Relaxed crystal structures

LiMgAgZnAs2 (P-4m2), relaxed in r2SCAN:
{"group": "P-4m2", "cell": {"a": 4.278, "c": 6.183}, "sites": [["Zn", "1a", 0, 0, 0], ["Li", "1b", 0.5, 0.5, 0], ["Ag", "1c", 0.5, 0.5, 0.5], ["Mg", "1d", 0, 0, 0.5], ["As", "2g", 0, 0.5, 0.2314]]}

MgAgAs (F-43m), no spin, relaxed in r2SCAN:
{"group": "F-43m", "cell": {"a": 6.285}, "sites": [["Ag", "4a", 0, 0, 0], ["Mg", "4b", 0.5, 0.5, 0.5], ["As", "4c", 0.25, 0.25, 0.25]]}

AgZnSiTe3 (P21/c), relaxed in r2SCAN:
{"group": "P2_1/n", "cell": {"a": 8.121, "b": 7.152, "c": 12.786, "beta": 93.36}, "sites": [["Ag", "4e", 0.8, 0.6323, 0.1516], ["Zn", "4e", 0.1688, 0.3614, 0.16], ["Si", "4e", 0.1342, 0.9345, 0.0028], ["Te", "4e", 0.342, 0.1944, 0.021], ["Te", "4e", 0.1466, 0.7374, 0.1695], ["Te", "4e", 0.8563, 0.2478, 0.1657]]}

AgZnGeTe3 (P21/c), relaxed in r2SCAN:
{"group": "P2_1/n", "cell": {"a": 8.117, "b": 7.222, "c": 12.919, "beta": 92.99}, "sites": [["Ag", "4e", 0.7975, 0.6331, 0.1495], ["Zn", "4e", 0.1711, 0.3602, 0.1605], ["Ge", "4e", 0.1401, 0.9313, 0.0023], ["Te", "4e", 0.3481, 0.202, 0.0214], ["Te", "4e", 0.1455, 0.7318, 0.1724], ["Te", "4e", 0.8569, 0.2546, 0.1695]]}

Ag2Zn2GeSiTe6 (P21), relaxed in r2SCAN:
{"group": "P2_1", "cell": {"a": 8.118, "b": 7.187, "c": 12.855, "beta": 93.18}, "sites": [["Ag", "2a", 0.5473, 0.633, 0.8984], ["Ag", "2a", 0.9501, 0.3674, 0.5973], ["Zn", "2a", 0.9183, 0.3624, 0.9115], ["Zn", "2a", 0.5783, 0.641, 0.591], ["Si", "2a", 0.8912, 0.9335, 0.7532], ["Ge", "2a", 0.617, 0.0678, 0.748], ["Te", "2a", 0.0919, 0.199, 0.771], ["Te", "2a", 0.4017, 0.8032, 0.7286], ["Te", "2a", 0.8963, 0.7392, 0.919], ["Te", "2a", 0.6039, 0.2699, 0.5773], ["Te", "2a", 0.6065, 0.255, 0.9205], ["Te", "2a", 0.8936, 0.7526, 0.5855]]}

YAgZnTe3 (R3m), relaxed in r2SCAN:
{"group": "R3m", "cell": {"a": 4.41, "c": 32.932}, "sites": [["Y", "3a", 0, 0, 0.7211], ["Ag", "3a", 0, 0, 0.1483], ["Zn", "3a", 0, 0, 0.9208], ["Te", "3a", 0, 0, 0.0032], ["Te", "3a", 0, 0, 0.4425], ["Te", "3a", 0, 0, 0.2309]]}

AgZnScTe3 (R3m), relaxed in r2SCAN:
{"group": "R3m", "cell": {"a": 4.287, "c": 32.864}, "sites": [["Sc", "3a", 0, 0, 0.7136], ["Ag", "3a", 0, 0, 0.1427], ["Zn", "3a", 0, 0, 0.9174], ["Te", "3a", 0, 0, -0.0007], ["Te", "3a", 0, 0, 0.4314], ["Te", "3a", 0, 0, 0.2249]]}

Ag6Zn3Si5Te12 (R3), relaxed in r2SCAN:
{"group": "R3", "cell": {"a": 15.664, "c": 10.612}, "sites": [["Ag", "9b", 0.3044, 0.0799, 0.2216], ["Ag", "9b", 0.2387, 0.3001, 0.255], ["Zn", "9b", 0.1586, 0.5533, 0.2414], ["Si", "3a", 0, 0, -0.0078], ["Si", "3a", 0, 0, 0.2304], ["Si", "9b", 0.1675, 0.1146, 0.9126], ["Te", "9b", 0.3071, 0.0813, -0.0353], ["Te", "9b", 0.2124, 0.2808, -0.0061], ["Te", "9b", 0.8328, 0.8779, 0.325], ["Te", "9b", 0.181, 0.1198, 0.6683]]}

AgCuZnSiTe4 (Pc), relaxed in r2SCANh:
{"group": "Pn", "cell": {"a": 8.684, "b": 7.328, "c": 7.073, "beta": 89.92}, "sites": [["Ag", "2a", 0.5, 0.8468, 0], ["Cu", "2a", 0.2483, 0.3305, 0.0025], ["Zn", "2a", 0.7541, 0.3253, -0.0008], ["Si", "2a", 0.0003, 0.8223, -0.0034], ["Te", "2a", 0.9953, 0.8014, 0.355], ["Te", "2a", 0.5069, 0.8476, 0.3922], ["Te", "2a", 0.2639, 0.3344, 0.3668], ["Te", "2a", 0.7371, 0.3394, 0.3751]]}

AgCuZnSiTe4 (Pc), relaxed in r2SCAN:
{"group": "Pn", "cell": {"a": 8.677, "b": 7.341, "c": 7.077, "beta": 89.91}, "sites": [["Ag", "2a", 0.5, 0.8467, 0], ["Cu", "2a", 0.2487, 0.3312, 0.002], ["Zn", "2a", 0.7544, 0.3264, -0.0014], ["Si", "2a", 0.0005, 0.8226, -0.0037], ["Te", "2a", 0.9951, 0.8019, 0.3559], ["Te", "2a", 0.5077, 0.8462, 0.3916], ["Te", "2a", 0.2631, 0.3344, 0.3652], ["Te", "2a", 0.7383, 0.3405, 0.3748]]}

AgCuZnSiTe4 (Pc), relaxed in r2SCAN:
{"group": "Pn", "cell": {"a": 8.531, "b": 7.451, "c": 7.098, "beta": 89.89}, "sites": [["Cu", "2a", 0.5, 0.8459, 0], ["Ag", "2a", 0.2476, 0.3336, 0.014], ["Zn", "2a", 0.7544, 0.3183, 0.0035], ["Si", "2a", -0.0004, 0.8305, 0.0015], ["Te", "2a", 0.0052, 0.8369, 0.3602], ["Te", "2a", 0.4966, 0.8551, 0.3646], ["Te", "2a", 0.2508, 0.3361, 0.401], ["Te", "2a", 0.7492, 0.3168, 0.3788]]}

Ag2Zn2GeSiTe6 (P1), relaxed in r2SCAN:
{"group": "P1", "cell": {"a": 6.547, "b": 6.689, "c": 8.911, "alpha": 87.05, "beta": 68.08, "gamma": 82.12}, "sites": [["Ag", "1a", 0, 0, 0], ["Ag", "1a", 0.7123, 0.4628, 0.3712], ["Zn", "1a", 0.2553, -0.059, 0.3613], ["Zn", "1a", 0.0858, 0.4456, 0.6635], ["Si", "1a", 0.4124, 0.4521, 0.023], ["Ge", "1a", 0.5522, 0.9418, 0.7524], ["Te", "1a", 0.1195, 0.2318, 0.193], ["Te", "1a", 0.5656, 0.6916, 0.1525], ["Te", "1a", -0.0857, 0.7323, 0.5129], ["Te", "1a", 0.4233, 0.1628, 0.5198], ["Te", "1a", 0.7647, 0.2394, 0.8425], ["Te", "1a", 0.2292, 0.648, 0.8448]]}

Ag3CuZn4Ge2Si2Te12 (P1), relaxed in r2SCAN:
{"group": "P1", "cell": {"a": 8.041, "b": 7.158, "c": 12.753, "alpha": 90.29, "beta": 92.15, "gamma": 89.62}, "sites": [["Cu", "1a", 0.5598, 0.6417, 0.9023], ["Ag", "1a", 0.4581, 0.1262, 0.0964], ["Ag", "1a", 0.9432, 0.3679, 0.5995], ["Ag", "1a", 0.0522, 0.8696, 0.4032], ["Zn", "1a", 0.9173, 0.3664, 0.9123], ["Zn", "1a", 0.0829, 0.8601, 0.0852], ["Zn", "1a", 0.5752, 0.64, 0.5946], ["Zn", "1a", 0.4217, 0.1383, 0.4064], ["Si", "1a", 0.8876, 0.9378, 0.7546], ["Si", "1a", 0.1098, 0.4343, 0.2459], ["Ge", "1a", 0.6113, 0.0738, 0.7513], ["Ge", "1a", 0.3873, 0.5653, 0.2482], ["Te", "1a", 0.0933, 0.199, 0.7698], ["Te", "1a", 0.9081, 0.7022, 0.23], ["Te", "1a", 0.4095, 0.7914, 0.7464], ["Te", "1a", 0.6028, 0.2965, 0.2675], ["Te", "1a", 0.8812, 0.743, 0.9213], ["Te", "1a", 0.1035, 0.2383, 0.0793], ["Te", "1a", 0.5972, 0.2676, 0.5773], ["Te", "1a", 0.3994, 0.7681, 0.4224], ["Te", "1a", 0.5972, 0.2829, 0.9185], ["Te", "1a", 0.3995, 0.7487, 0.071], ["Te", "1a", 0.8919, 0.7541, 0.5862], ["Te", "1a", 0.1055, 0.2554, 0.4146]]}
